Relaxed surfaces of N2H12ZnGe2C2S3Se (P1)

Miller indices refer to the conventional cell with roughly a = 8.7 Å, b = 10.0 Å, c = 11.9 Å, alpha = 67.5°, beta = 69.6°, gamma = 87.5°. A slab's termination, or an adsorbate's site, needn't be the most stable one. Unless it was free, the lattice is the bulk crystal's, which may come from another functional.

A (100) slab (8 C, 8 Ge, 48 H, 8 N, 12 S, 4 Se and 4 Zn atoms), relaxed in r2SCAN with the first 45 atoms held:
92
Lattice="9.6293 0 0 4.2459 11.0424 0 0 0 30.4707" pbc="T T F"
H 4.488 0.168 11.426
H 7.632 3.662 11.508
S 1.587 2.484 11.615
H 4.62 7.101 11.699
C 5.382 0.666 11.802
Ge 6.194 9.034 12.137
Ge 10.996 10.373 12.13
N 7.863 3.75 12.494
S 10.772 5.982 12.49
C 4.848 7.704 12.576
H 5.136 1.183 12.727
Zn 9.89 3.904 12.836
S 8.622 0.31 12.949
H 7.517 2.899 12.931
H 7.378 4.549 12.899
H 3.945 8.215 12.909
Ge 9.23 7.427 13.12
H 2.426 0.238 13.205
H 5.226 7.068 13.375
C 6.642 10.258 13.58
S 10.365 9.201 13.953
H 7.611 9.992 13.997
H 5.873 10.168 14.345
H 9.477 2.192 14.69
N 9.914 3.11 14.758
Se 7.792 6.675 14.764
H 11.464 5.901 14.962
H 1.229 2.934 15.087
H 9.431 3.614 15.508
N 11.406 6.265 15.916
H 11.892 7.156 15.896
Zn 9.444 6.477 16.528
H 2.284 5.659 16.556
H 9.939 8.975 16.661
N 9.599 8.345 17.385
S 8.574 4.667 17.605
H 8.71 8.743 17.679
H 7.977 1.787 17.856
Se 1.559 2.1 18.128
H 6.537 0.802 18.215
H 10.219 8.446 18.195
C 7.474 1.188 18.612
H 8.115 0.366 18.918
H 6.048 4.371 19.049
Ge 10.053 3.965 19.077
H 2.035 2.302 7.33
N 2.233 2.364 8.322
H 3.17 2.738 8.434
H 2.258 1.408 8.682
H 10.937 5.705 8.735
H 9.351 5.568 9.093
N 10.278 5.252 9.36
S 8.517 1.94 9.453
Zn 10.396 3.239 9.551
H 11.817 9.945 9.789
Se 5.524 10.114 10.087
H 10.502 8.828 10.237
H 10.447 5.64 10.312
C 11.426 9.296 10.572
H 12.164 8.54 10.824
Ge 9.688 0.883 11.048
H 5.737 1.382 11.059
S 8.034 8.011 11.273
S 8.343 10.973 19.28
H 4.795 3.157 19.401
S 11.567 5.472 19.502
H 7.936 6.795 19.66
H 4.93 10.069 19.72
C 5.687 3.655 19.784
Ge 2.283 0.947 20.135
Ge 7.042 2.308 20.136
S 11.155 9.063 20.192
N 8.321 6.766 20.598
C 5.18 10.676 20.587
H 5.433 4.168 20.71
Zn 10.366 6.996 20.713
S 8.923 3.349 20.919
H 9.667 0.134 20.952
H 8.054 5.861 20.982
Ge 9.618 10.374 21.1
H 2.916 3.18 21.161
H 7.908 7.518 21.159
H 5.591 10.043 21.374
C 2.719 2.187 21.562
S 6.435 1.145 21.935
H 3.597 1.821 22.092
H 1.866 2.226 22.237
N 10.547 6.765 22.764
Se 8.334 9.512 22.778
H 10.235 5.88 23.147
H 11.501 6.916 23.072
H 9.971 7.517 23.158

A (101) slab (8 C, 8 Ge, 48 H, 8 N, 12 S, 4 Se and 4 Zn atoms), relaxed in r2SCAN with the first 42 atoms held:
92
Lattice="9.6293 0 0 3.9398 11.34 0 0 0 29.8379" pbc="T T F"
N 5.717 9.355 11.932
S 2.884 7.031 12.004
H 6.223 8.474 11.958
Ge 1.367 3.598 12.141
H 8.734 4.688 12.232
Zn 3.754 9.075 12.516
H 6.202 10.002 12.546
S 0.735 1.481 12.609
Ge 4.364 5.496 12.554
C 9.628 4.777 12.85
H 9.987 5.804 12.819
C 6.642 2.495 13.089
H 7.611 2.012 13.197
S 3.239 3.716 13.412
H 6.672 3.484 13.543
H 5.873 1.891 13.568
H 9.382 4.491 13.871
S 5.833 6.198 13.999
N 3.909 9.796 14.44
H 4.25 10.753 14.371
H 11.877 7.109 14.753
H 12.65 9.87 14.929
H 4.53 9.296 15.085
H 2.134 5.565 15.225
N 2.48 6.477 15.515
Zn 4.507 6.345 15.866
H 4.094 3.823 15.974
H 11.624 6.758 16.365
N 4.53 4.427 16.669
H 5.475 4.07 16.779
S 5.388 8.062 17.085
H 8.866 9.414 17.313
H 1.153 0.353 17.495
H 4.048 4.256 17.557
S 12.274 10.326 17.661
H 6.672 10.889 17.687
H 2.594 1.305 17.935
C 2.09 0.347 18.049
Se 5.805 1.335 18.348
C 9.094 9.224 18.359
H 9.472 8.21 18.478
Ge 3.846 8.644 18.55
H 11.182 10.882 7.03
N 11.027 10.855 8.032
H 10.068 10.567 8.195
H 7.169 0.479 8.375
H 11.836 7.475 8.357
H 3.832 7.617 8.403
N 2.974 7.902 8.864
Zn 12.475 9.898 9.206
S 4.706 11.23 9.154
H 4.563 1.574 9.565
H 10.416 3.939 9.726
S 7.937 2.464 9.808
H 2.986 7.465 9.809
H 2.237 2.913 9.855
H 2.379 4.663 10.102
C 1.735 3.797 10.243
Se 5.462 4.837 10.522
C 4.8 1.397 10.613
H 5.166 0.381 10.755
Ge 9.213 0.876 10.78
H 5.766 9.754 10.993
H 3.902 1.542 11.215
Ge 6.151 2.668 11.213
Se 11.658 10.463 11.464
H 8.188 9.351 18.953
Ge 10.421 10.499 18.994
H 6.122 6.012 19.076
Se 11.976 6.975 19.108
S 3.103 3.444 19.485
Ge 1.686 0.104 19.932
H 9.028 1.165 19.994
N 5.832 5.842 20.034
Zn 3.824 5.459 20.247
Ge 4.599 2.049 20.344
H 6.302 5.008 20.403
S 4.986 9.295 20.365
C 9.913 1.247 20.624
H 10.271 2.275 20.62
H 6.134 6.659 20.558
C 10.886 10.364 20.873
H 11.88 9.936 20.981
S 3.539 0.232 21.184
H 6.919 0.014 21.327
H 10.149 9.723 21.354
H 9.663 0.947 21.639
S 5.95 2.873 21.775
N 3.755 5.381 22.307
H 4.396 4.603 22.515
H 2.835 5.121 22.643
H 4.051 6.202 22.822

A (111) slab (8 C, 8 Ge, 48 H, 8 N, 12 S, 4 Se and 4 Zn atoms), relaxed in r2SCAN with the first 37 atoms held:
92
Lattice="12.0049 0 0 5.633 10.9172 0 0 0 28.4468" pbc="T T F"
H 9.117 3.597 11.303
H 10.864 8.043 11.423
N 10.092 3.784 11.526
H 10.199 4.776 11.73
H 13.428 2.769 11.946
Ge 13.322 8.285 11.9
S 13.783 6.091 12.241
S 10.929 0.418 12.786
Zn 10.633 2.661 13.168
H 3.872 4.665 13.454
H 12.507 10.01 13.519
H 8.115 2.432 13.556
C 13.33 9.298 13.559
H 14.274 9.83 13.666
Se 10.518 6.558 13.942
H 4.083 7.807 13.854
Ge 12.588 5.541 14.068
N 8.829 2.777 14.196
S 12.544 3.342 14.215
H 13.192 8.622 14.401
H 8.508 3.69 14.534
H 5.244 4.244 14.51
C 4.174 4.438 14.475
H 3.63 3.571 14.84
H 5.548 7.651 14.849
C 4.46 7.675 14.868
H 8.801 2.147 14.992
H 16.115 8.5 15.486
Ge 3.796 5.992 15.569
S 7.536 5.679 15.691
S 13.594 6.257 15.967
Zn 9.753 5.938 16.158
H 11.071 3.678 16.292
H 2.958 1.512 16.4
Se 6.326 2.418 16.955
N 10.661 4.286 17.004
H 2.677 3.116 17.113
H 6.421 0.326 7.281
H 8.059 0.492 7.954
C 7.031 0.211 8.178
H 5.964 3.503 8.213
H 12.635 10.089 8.494
H 7.625 3.411 8.84
C 6.573 3.25 9.081
S 10.736 1.146 9.334
Ge 6.282 1.377 9.544
H 6.861 9.522 9.729
H 6.279 3.887 9.913
H 11.82 7.85 9.93
S 4.317 0.903 10.226
H 13.409 3.06 10.335
H 8.18 10.327 10.318
Se 15.14 8.818 10.471
N 7.211 10.042 10.526
H 11.509 9.47 10.615
H 10.61 3.531 10.687
C 11.703 8.423 10.848
Ge 9.572 0.218 10.94
Zn 0.403 0.757 10.86
H 2.605 2.123 10.944
N 1.6 2.353 11.034
H 7.239 9.401 11.311
S 7.632 1.136 11.459
H 10.339 8.344 16.989
H 7.303 7.957 17.125
C 2.853 2.063 17.334
H 11.565 7.33 17.258
Ge 6.56 4.741 17.426
N 10.553 7.419 17.35
H 10.007 3.76 17.576
H 11.436 4.557 17.602
S 4.518 5.69 17.702
H 5.833 7.865 17.782
H 2.024 1.668 17.919
N 6.782 8.192 17.969
H 6.763 9.201 18.091
H 10.331 7.441 18.349
Ge 4.484 1.968 18.376
S 10.651 10.714 18.848
S 7.665 4.918 19.306
Zn 7.435 7.133 19.625
H 4.224 3.934 19.934
C 4.494 2.891 20.081
Ge 8.995 9.979 20.059
Se 1.491 0.143 20.461
H 5.485 2.827 20.523
H 4.982 7.476 20.573
S 9.395 7.945 20.578
H 3.758 2.405 20.721
N 5.911 7.695 20.918
H 5.982 8.707 21.052
H 6.014 7.254 21.825
